Relaxed surfaces of Cu2MgSnSe4 (I-42m)

Miller indices refer to the conventional cell with roughly a = 5.8 Å, c = 11.4 Å. A slab's termination, or an adsorbate's site, needn't be the most stable one. Unless it was free, the lattice is the bulk crystal's, which may come from another functional.

A (001) slab with O added as an adsorbate (4 Cu, 2 Mg, 1 O, 8 Se and 2 Sn atoms), relaxed in r2SCAN+rVV10 with the first 11 atoms held:
17
Lattice="5.7731 0 0 0 5.7731 0 0 0 25.6921" pbc="T T F"
Cu 0 2.887 7.101
Se 4.21 1.283 7.151
Se 1.563 4.49 7.151
Sn 0 0 8.748
Mg 2.887 2.887 8.717
Se 1.434 1.45 10.32
Se 4.339 4.323 10.32
Cu 2.887 0 11.577
Cu 0 2.887 11.615
Se 4.32 1.436 12.873
Se 1.453 4.337 12.873
Sn 2.922 2.929 14.36
Mg 0.177 0.185 14.556
O 1.387 1.738 15.037
Se 4.574 4.005 15.972
Cu 2.928 5.397 16.55
Se 1.308 1.112 16.835

A (001) slab with O added as an adsorbate (4 Cu, 2 Mg, 1 O, 8 Se and 2 Sn atoms), relaxed in r2SCAN+rVV10 with the first 11 atoms held:
17
Lattice="5.7731 0 0 0 5.7731 0 0 0 25.6921" pbc="T T F"
Cu 0 2.887 7.101
Se 4.21 1.283 7.151
Se 1.563 4.49 7.151
Sn 0 0 8.748
Mg 2.887 2.887 8.717
Se 1.434 1.45 10.32
Se 4.339 4.323 10.32
Cu 2.887 0 11.577
Cu 0 2.887 11.615
Se 4.32 1.436 12.873
Se 1.453 4.337 12.873
Sn 2.847 2.865 14.446
Mg 0.108 0.104 14.485
O 5.563 4.718 15.949
Se 1.313 1.691 16.099
Cu 2.577 5.597 16.297
Se 4.104 3.932 16.486

A (001) slab with O added as an adsorbate (4 Cu, 2 Mg, 1 O, 8 Se and 2 Sn atoms), relaxed in r2SCAN+rVV10 with the first 11 atoms held:
17
Lattice="5.7731 0 0 0 5.7731 0 0 0 25.6921" pbc="T T F"
Cu 0 2.887 7.101
Se 4.21 1.283 7.151
Se 1.563 4.49 7.151
Sn 0 0 8.748
Mg 2.887 2.887 8.717
Se 1.434 1.45 10.32
Se 4.339 4.323 10.32
Cu 2.887 0 11.577
Cu 0 2.887 11.615
Se 4.32 1.436 12.873
Se 1.453 4.337 12.873
Mg 5.741 0.098 14.496
O 3.375 1.624 14.475
Sn 2.411 3.314 15.024
Cu 2.684 0.325 16.017
Se 4.3 4.508 16.24
Se 0.903 1.721 16.365

A (001) slab with O added as an adsorbate (4 Cu, 2 Mg, 1 O, 8 Se and 2 Sn atoms), relaxed in r2SCAN+rVV10 with the first 11 atoms held:
17
Lattice="5.7731 0 0 0 5.7731 0 0 0 25.6921" pbc="T T F"
Cu 0 2.887 7.101
Se 4.21 1.283 7.151
Se 1.563 4.49 7.151
Sn 0 0 8.748
Mg 2.887 2.887 8.717
Se 1.434 1.45 10.32
Se 4.339 4.323 10.32
Cu 2.887 0 11.577
Cu 0 2.887 11.615
Se 4.32 1.436 12.873
Se 1.453 4.337 12.873
Sn 2.926 2.912 14.437
Mg 0.028 0.019 14.474
Se 1.144 1.832 15.931
Se 4.631 4.026 16.138
Cu 2.564 0.348 16.659
O 3.69 4.906 17.328

A (001) slab with S added as an adsorbate (4 Cu, 2 Mg, 1 S, 8 Se and 2 Sn atoms), relaxed in r2SCAN+rVV10 with the first 11 atoms held:
17
Lattice="5.7731 0 0 0 5.7731 0 0 0 25.6921" pbc="T T F"
Cu 0 2.887 7.101
Se 4.21 1.283 7.151
Se 1.563 4.49 7.151
Sn 0 0 8.748
Mg 2.887 2.887 8.717
Se 1.434 1.45 10.32
Se 4.339 4.323 10.32
Cu 2.887 0 11.577
Cu 0 2.887 11.615
Se 4.32 1.436 12.873
Se 1.453 4.337 12.873
Sn 2.886 2.882 14.448
Mg 0.118 0.143 14.456
Se 4.842 3.944 15.799
Se 1.425 1.613 16.114
Cu 2.951 0.242 16.954
S 4.208 4.585 17.821

A (001) slab with S added as an adsorbate (4 Cu, 2 Mg, 1 S, 8 Se and 2 Sn atoms), relaxed in r2SCAN+rVV10 with the first 11 atoms held:
17
Lattice="5.7731 0 0 0 5.7731 0 0 0 25.6921" pbc="T T F"
Cu 0 2.887 7.101
Se 4.21 1.283 7.151
Se 1.563 4.49 7.151
Sn 0 0 8.748
Mg 2.887 2.887 8.717
Se 1.434 1.45 10.32
Se 4.339 4.323 10.32
Cu 2.887 0 11.577
Cu 0 2.887 11.615
Se 4.32 1.436 12.873
Se 1.453 4.337 12.873
Mg 5.751 5.74 14.444
Sn 2.769 2.767 14.465
Se 1.249 1.481 15.998
Cu 2.904 5.72 16.35
S 3.417 3.565 16.694
Se 5.14 5.042 16.786

A (001) slab with S added as an adsorbate (4 Cu, 2 Mg, 1 S, 8 Se and 2 Sn atoms, net moment 0.2 μB), relaxed in r2SCAN+rVV10 with the first 11 atoms held:
17
Lattice="5.7731 0 0 0 5.7731 0 0 0 25.6921" pbc="T T F"
Cu 0 2.887 7.101
Se 4.21 1.283 7.151
Se 1.563 4.49 7.151
Sn 0 0 8.748
Mg 2.887 2.887 8.717
Se 1.434 1.45 10.32
Se 4.339 4.323 10.32
Cu 2.887 0 11.577
Cu 0 2.887 11.615
Se 4.32 1.436 12.873
Se 1.453 4.337 12.873
Sn 2.895 2.944 14.429
Mg 0.11 5.768 14.576
Se 4.425 4.213 16.109
Se 1.374 1.767 16.165
Cu 2.945 0.125 16.384
S 1.222 4.605 16.545

A (001) slab with S added as an adsorbate (4 Cu, 2 Mg, 1 S, 8 Se and 2 Sn atoms), relaxed in r2SCAN+rVV10 with the first 11 atoms held:
17
Lattice="5.7731 0 0 0 5.7731 0 0 0 25.6921" pbc="T T F"
Cu 0 2.887 7.101
Se 4.21 1.283 7.151
Se 1.563 4.49 7.151
Sn 0 0 8.748
Mg 2.887 2.887 8.717
Se 1.434 1.45 10.32
Se 4.339 4.323 10.32
Cu 2.887 0 11.577
Cu 0 2.887 11.615
Se 4.32 1.436 12.873
Se 1.453 4.337 12.873
Sn 2.97 2.945 14.432
Mg 5.761 0.054 14.499
Se 4.511 4.187 15.986
Se 1.728 1.326 16.171
Cu 2.327 4.753 16.712
S 1.253 3.059 17.58

A (001) slab (4 Cu, 2 Mg, 8 Se and 2 Sn atoms), relaxed in r2SCAN+rVV10 with the first 11 atoms held:
16
Lattice="5.7731 0 0 0 5.7731 0 0 0 25.6921" pbc="T T F"
Cu 0 2.887 7.101
Se 4.21 1.283 7.151
Se 1.563 4.49 7.151
Sn 0 0 8.748
Mg 2.887 2.887 8.717
Se 1.434 1.45 10.32
Se 4.339 4.323 10.32
Cu 2.887 0 11.577
Cu 0 2.887 11.615
Se 4.32 1.436 12.873
Se 1.453 4.337 12.873
Sn 2.881 2.882 14.442
Mg 5.765 5.767 14.473
Se 1.32 1.596 16.039
Se 4.444 4.162 16.039
Cu 2.883 5.767 16.108

A (001) slab (4 Cu, 2 Mg, 8 Se and 2 Sn atoms), relaxed in HSE06+D4 with the first 11 atoms held:
16
Lattice="5.7731 0 0 0 5.7731 0 0 0 25.6921" pbc="T T F"
Cu 0 2.887 7.101
Se 4.21 1.283 7.151
Se 1.563 4.49 7.151
Sn 0 0 8.748
Mg 2.887 2.887 8.717
Se 1.434 1.45 10.32
Se 4.339 4.323 10.32
Cu 2.887 0 11.577
Cu 0 2.887 11.615
Se 4.32 1.436 12.873
Se 1.453 4.337 12.873
Mg 0 0 14.447
Sn 2.887 2.887 14.398
Se 1.325 1.625 15.978
Se 4.448 4.149 15.978
Cu 2.887 0 16.117

A (001) slab with O added as an adsorbate (4 Cu, 2 Mg, 1 O, 8 Se and 2 Sn atoms), relaxed in HSE06+D4 with the first 11 atoms held:
17
Lattice="5.7731 0 0 0 5.7731 0 0 0 25.6921" pbc="T T F"
Cu 0 2.887 7.101
Se 4.21 1.283 7.151
Se 1.563 4.49 7.151
Sn 0 0 8.748
Mg 2.887 2.887 8.717
Se 1.434 1.45 10.32
Se 4.339 4.323 10.32
Cu 2.887 0 11.577
Cu 0 2.887 11.615
Se 4.32 1.436 12.873
Se 1.453 4.337 12.873
Sn 2.925 2.928 14.315
Mg 0.175 0.187 14.523
O 1.443 1.7 15.003
Se 4.538 4.003 15.923
Cu 2.886 5.383 16.578
Se 1.26 1.143 16.788
